Relaxed structures: Sr2ScPd7P3

One point defect at a time was put into Sr2ScPd7P3: P vacancy (4-fold site); P vacancy (5-fold site). The perfect cell has 26 atoms. Its lattice was held, and the atoms relaxed.

Sr2ScPd7P3 (I-4m2), relaxed in r2SCAN:
{"group": "I-4m2", "cell": {"a": 4.166, "c": 26.782}, "sites": [["P", "2d", 0, 0.5, 0.75], ["P", "4e", 0, 0, 0.3815], ["Pd", "2b", 0, 0, 0.5], ["Pd", "4e", 0, 0, 0.2914], ["Pd", "4f", 0, 0.5, 0.0711], ["Pd", "4f", 0, 0.5, 0.5701], ["Sc", "2a", 0, 0, 0], ["Sr", "4e", 0, 0, 0.1647]]}

Sr2ScPd7P3 (I-4m2), relaxed in PBEsol:
{"group": "I-4m2", "cell": {"a": 4.122, "c": 26.611}, "sites": [["P", "2d", 0, 0.5, 0.75], ["P", "4e", 0, 0, 0.381], ["Pd", "2b", 0, 0, 0.5], ["Pd", "4e", 0, 0, 0.2911], ["Pd", "4f", 0, 0.5, 0.0715], ["Pd", "4f", 0, 0.5, 0.5706], ["Sc", "2a", 0, 0, 0], ["Sr", "4e", 0, 0, 0.1648]]}

A neutral P vacancy (4-fold site) in Sr2ScPd7P3 (I-4m2), 26-atom cell, relaxed in r2SCAN:
{"group": "C222", "cell": {"a": 5.891, "b": 26.782, "c": 5.891}, "sites": [["P", "2a", 0, 0, 0], ["P", "8l", 0.2489, 0.3682, 0.2514], ["Pd", "4g", 0, 0.1781, 0], ["Pd", "4g", 0, 0.3217, 0], ["Pd", "4h", 0, 0.1788, 0.5], ["Pd", "4h", 0, 0.3197, 0.5], ["Pd", "4k", 0.25, 0.25, 0.2471], ["Pd", "8l", 0.2492, 0.0409, 0.2485], ["Sc", "4k", 0.25, 0.25, 0.7519], ["Sr", "8l", 0.2473, 0.4159, 0.7466]]}

A neutral P vacancy (4-fold site) in Sr2ScPd7P3 (I-4m2), 26-atom cell, relaxed in PBEsol:
{"group": "C222", "cell": {"a": 5.829, "b": 26.611, "c": 5.829}, "sites": [["P", "2a", 0, 0, 0], ["P", "8l", 0.2489, 0.3694, 0.2514], ["Pd", "4g", 0, 0.1775, 0], ["Pd", "4g", 0, 0.3223, 0], ["Pd", "4h", 0, 0.1782, 0.5], ["Pd", "4h", 0, 0.3205, 0.5], ["Pd", "4k", 0.25, 0.25, 0.2473], ["Pd", "8l", 0.2451, 0.4614, 0.2536], ["Sc", "4k", 0.25, 0.25, 0.7517], ["Sr", "8l", 0.2484, 0.4162, 0.7475]]}

A neutral P vacancy (5-fold site) in Sr2ScPd7P3 (I-4m2), 26-atom cell, relaxed in r2SCAN:
25
Lattice="-4.1659 4.1659 0 -4.1659 -4.1659 0 2.083 2.083 13.3911" pbc="T T T"
Pd -2.083 2.083 0.014
Pd -4.177 -2.081 1.911
Pd -6.243 -0.009 1.885
Pd -2.089 0.009 1.885
Pd -4.155 2.081 1.911
P -2.083 -2.083 3.129
P -2.083 2.083 3.198
Sr -4.166 0 4.418
Sr 0 0 4.372
Pd -2.083 -2.083 5.569
Pd -2.083 2.083 5.618
P -6.156 0.011 6.694
P -2.176 -0.011 6.694
Pd 0 0 7.421
Pd -4.166 0 7.949
Sr -2.083 -2.083 9.045
Sr -2.083 2.083 9.046
P -4.166 0 10.353
Pd -2.058 0.001 11.526
Pd -4.166 2.113 11.507
Pd 0 2.053 11.507
Pd -2.108 4.165 11.526
Sc -2.083 -2.083 13.362
Pd 0 0 13.367
Sc -2.083 2.083 13.359

A neutral P vacancy (5-fold site) in Sr2ScPd7P3 (I-4m2), 26-atom cell, relaxed in PBEsol:
25
Lattice="-4.1216 4.1216 0 -4.1216 -4.1216 0 2.0608 2.0608 13.3057" pbc="T T T"
Pd -2.061 2.061 0.009
Pd -4.13 -2.059 1.903
Pd -6.178 -0.007 1.881
Pd -2.065 0.007 1.881
Pd -4.113 2.059 1.903
P -2.061 -2.061 3.133
P -2.061 2.061 3.184
Sr 0 0 4.344
Sr -4.122 0 4.386
Pd -2.061 -2.061 5.546
Pd -2.061 2.061 5.586
P -6.083 0.01 6.647
P -2.16 -0.01 6.647
Pd 0 0 7.369
Pd -4.122 0 7.895
Sr -2.061 -2.061 8.992
Sr -2.061 2.061 8.992
P -4.122 0 10.283
Pd -2.033 0 11.44
Pd -0.001 2.027 11.423
Pd -4.121 2.094 11.423
Pd -2.089 4.121 11.44
Sc -2.061 -2.061 13.275
Pd 0 0 13.283
Sc -2.061 2.061 13.273
